Relaxed structures: Pnma LaYO3(100) on Fm-3m Xe(110)

1 cell of LaYO3(100) on 2 of Xe(110), with [001] along [001]; the film is strained by +4.3% and +2.0% in the plane and −2.4% along its normal. The learned potential PET-MAD placed the film on the substrate, for up to three pairs of terminations. DFT then relaxed up to 6 Å on each side of the interface, with the rest of the substrate held and the rest of the film rigid, and the same atoms of each slab alone.

The interface (12 La, 36 O, 18 Xe and 12 Y atoms), relaxed in r2SCAN+rVV10:
78
Lattice="0 6.1209 0 -8.6563 0 0 0 0 50.4" pbc="T T F"
Xe -4.349 0.002 7.15
Xe -0.021 0.002 7.15
Xe -6.516 3.061 9.408
Xe -2.188 3.061 9.408
Xe -4.354 6.117 11.618
Xe -0.026 6.117 11.618
Xe -6.492 3.061 13.84
Xe -2.164 3.061 13.84
Xe -4.328 0 16.004
Xe 0 0 16.004
Xe -6.492 3.061 18.168
Xe -2.164 3.061 18.168
Xe -4.315 6.119 20.346
Xe -0.013 6.116 20.365
Xe -6.482 3.058 22.559
Xe -2.152 3.055 22.718
Xe -4.415 0.004 24.552
Xe -8.547 6.104 24.585
O -4.183 3.443 26.924
O -0.246 3.447 26.984
O -2.193 0.559 27.448
La -6.517 4.184 27.654
Y -4.253 1.421 27.75
Y -0.135 1.415 27.763
La -2.232 4.388 27.827
O -6.519 1.897 27.964
O -4.968 5.611 28.847
O -8.026 5.62 28.867
O -3.79 2.364 29.599
O -0.511 2.294 29.664
O -2.185 5.032 30.265
La -6.538 1.07 30.353
Y -4.341 4.298 30.645
Y -0.037 4.291 30.631
O -6.512 3.541 30.839
La -2.189 1.279 30.939
O -8.061 6.103 31.821
O -4.986 6.113 31.819
O -3.724 3.035 32.46
O -0.648 3.056 32.469
O -2.193 0.409 33.276
La -6.523 4.358 33.374
Y -4.357 1.199 33.627
Y -0.027 1.199 33.626
La -2.185 4.161 33.876
O -6.521 1.989 33.977
O -8.058 5.463 34.781
O -4.976 5.476 34.788
O -3.736 2.4 35.437
O -0.658 2.422 35.426
O -2.19 5.046 36.24
La -6.514 1.098 36.343
Y -4.354 4.257 36.591
Y -0.027 4.259 36.59
La -2.195 1.3 36.841
O -6.52 3.467 36.944
O -8.061 6.103 37.753
O -4.986 6.113 37.751
O -3.724 3.035 38.391
O -0.648 3.056 38.401
La -6.532 4.345 39.27
O -2.196 0.494 39.398
Y -4.375 1.24 39.588
Y -0.015 1.238 39.587
La -2.191 4.106 39.881
O -6.525 1.981 39.989
O -8.16 5.378 40.584
O -4.912 5.388 40.591
O -3.712 2.578 41.346
O -0.68 2.573 41.351
O -2.195 4.949 42.243
La -6.519 1.362 42.434
La -2.194 1.118 42.54
Y -8.581 4.498 42.465
Y -4.466 4.498 42.461
O -6.523 3.63 42.818
O -8.524 0.423 43.249
O -4.511 0.425 43.248

The strained slab of Pnma LaYO3(100) alone (12 La, 36 O and 12 Y atoms), relaxed in r2SCAN+rVV10:
60
Lattice="0 6.1209 0 -8.6563 0 0 0 0 30.24" pbc="T T F"
O -4.188 3.473 6.988
O -0.212 3.474 7
O -2.198 0.58 7.42
La -6.524 4.179 7.705
Y -4.255 1.43 7.766
Y -0.141 1.429 7.771
La -2.204 4.414 7.813
O -6.525 1.882 7.957
O -8.054 5.641 8.884
O -4.988 5.638 8.882
O -3.837 2.328 9.64
O -0.549 2.316 9.653
O -2.197 5.036 10.262
La -6.527 1.065 10.361
Y -4.343 4.298 10.649
Y -0.049 4.297 10.645
O -6.523 3.551 10.812
La -2.2 1.28 10.956
O -8.063 6.101 11.835
O -4.989 6.111 11.833
O -3.726 3.033 12.474
O -0.651 3.054 12.483
O -2.196 0.407 13.29
La -6.526 4.356 13.388
Y -4.359 1.197 13.64
Y -0.029 1.197 13.64
La -2.188 4.159 13.889
O -6.523 1.987 13.991
O -8.061 5.461 14.795
O -4.979 5.474 14.801
O -0.661 2.42 15.44
O -3.738 2.398 15.451
O -2.193 5.044 16.254
La -6.517 1.096 16.357
Y -4.357 4.255 16.605
Y -0.03 4.257 16.604
La -2.198 1.298 16.855
O -6.523 3.465 16.957
O -8.063 6.101 17.766
O -4.989 6.111 17.764
O -3.726 3.033 18.405
O -0.651 3.054 18.415
La -6.535 4.343 19.284
O -2.198 0.492 19.412
Y -4.378 1.238 19.602
Y -0.018 1.236 19.601
La -2.194 4.104 19.895
O -6.528 1.979 20.002
O -8.163 5.376 20.598
O -4.915 5.386 20.605
O -3.715 2.575 21.36
O -0.683 2.571 21.365
O -2.197 4.947 22.257
La -6.522 1.36 22.447
Y -8.584 4.496 22.479
Y -4.469 4.496 22.474
La -2.197 1.116 22.554
O -6.526 3.628 22.831
O -8.527 0.421 23.263
O -4.514 0.423 23.262
